Relaxed structures: P63/mmc Ru(10-11) on I4/mmm Hf3Te2(001)

3 cells of Ru(10-11) on 3 of Hf3Te2(001), with [2-1-1-3] along [1-10]; the film is strained by +4.4% and −1.2% in the plane and −0.8% along its normal. The learned potential PET-MAD placed the film on the substrate, for up to three pairs of terminations. DFT then relaxed up to 6 Å on each side of the interface, with the rest of the substrate held and the rest of the film rigid, and the same atoms of each slab alone.

The interface (Hf18Ru36Te12), relaxed in r2SCAN+rVV10:
66
Lattice="3.6801 3.6801 0 -7.3601 3.6801 0 0 0 40.96" pbc="T T F"
Te -1.835 1.838 6.753
Te -5.515 5.519 6.753
Te -1.835 5.519 6.753
Hf -3.678 3.678 8.075
Hf 0.002 3.678 8.075
Hf -3.678 7.358 8.075
Hf -1.838 1.838 9.759
Hf -5.518 5.518 9.759
Hf -1.838 5.518 9.759
Hf 0 0 11.459
Hf -3.68 3.68 11.459
Hf 0 3.68 11.459
Te -1.84 1.84 12.774
Te 1.84 1.84 12.774
Te -1.84 5.52 12.774
Te 0 0 15.857
Te -3.68 3.68 15.857
Te 0 3.68 15.857
Hf -1.84 1.84 17.172
Hf 1.84 1.84 17.172
Hf -1.84 5.52 17.172
Hf -0.008 3.67 18.836
Hf -7.334 3.685 18.922
Hf -3.698 3.707 18.876
Hf -1.868 1.821 20.515
Hf -5.486 5.519 20.694
Hf -1.868 5.595 20.654
Te -0.046 3.68 21.7
Te -3.622 3.678 21.808
Te -0.071 0.116 21.981
Ru 0.716 2.361 23.839
Ru -5.419 3.593 23.794
Ru -0.529 4.88 23.908
Ru -1.596 1.034 24.13
Ru -4.058 5.916 24.141
Ru -2.785 3.504 24.223
Ru 0.371 0.627 25.784
Ru -0.841 3.084 25.809
Ru -2.1 5.535 25.806
Ru 1.768 2.987 26.117
Ru -4.378 4.221 26.134
Ru -3.143 1.766 26.157
Ru -1.251 1.259 27.856
Ru -2.487 3.722 27.858
Ru -3.718 6.175 27.855
Ru 0.111 3.617 28.194
Ru -6.019 4.85 28.187
Ru -1.115 6.074 28.195
Ru -2.87 1.929 29.861
Ru 2.037 3.155 29.861
Ru -4.097 4.382 29.861
Ru -0.273 1.833 30.201
Ru -1.499 4.287 30.201
Ru -2.726 6.74 30.201
Ru -4.496 2.59 31.93
Ru 0.411 3.816 31.93
Ru -5.723 5.043 31.93
Ru -1.895 2.479 32.243
Ru 3.011 3.706 32.243
Ru -3.122 4.933 32.243
Ru 0.082 2.084 33.886
Ru -6.052 3.311 33.886
Ru -1.145 4.537 33.886
Ru -3.486 3.158 34.172
Ru 1.421 4.385 34.172
Ru -4.713 5.611 34.172

The strained slab of P63/mmc Ru(10-11) alone (Ru36), relaxed in r2SCAN+rVV10:
36
Lattice="3.6801 3.6801 0 -7.3601 3.6801 0 0 0 24" pbc="T T F"
Ru 0.73 2.475 6.86
Ru -5.404 3.702 6.86
Ru -0.497 4.928 6.86
Ru -1.603 1.081 7.142
Ru -2.83 3.534 7.142
Ru -4.056 5.988 7.142
Ru 0.357 0.697 8.777
Ru -0.869 3.15 8.777
Ru -2.096 5.604 8.777
Ru -3.178 1.804 9.092
Ru 1.728 3.031 9.092
Ru -4.405 4.257 9.092
Ru -1.264 1.328 10.825
Ru -2.491 3.781 10.825
Ru -3.718 6.235 10.825
Ru -4.794 2.456 11.166
Ru 0.113 3.683 11.166
Ru -6.02 4.91 11.166
Ru -2.876 1.995 12.831
Ru 2.031 3.222 12.831
Ru -4.103 4.449 12.831
Ru -0.279 1.9 13.171
Ru -1.505 4.353 13.171
Ru -2.732 6.807 13.171
Ru -4.502 2.656 14.9
Ru 0.404 3.883 14.9
Ru -5.729 5.11 14.9
Ru -1.901 2.546 15.213
Ru 3.005 3.773 15.213
Ru -3.128 5 15.213
Ru 0.075 2.151 16.856
Ru -6.058 3.377 16.856
Ru -1.151 4.604 16.856
Ru -3.492 3.225 17.142
Ru 1.415 4.451 17.142
Ru -4.719 5.678 17.142
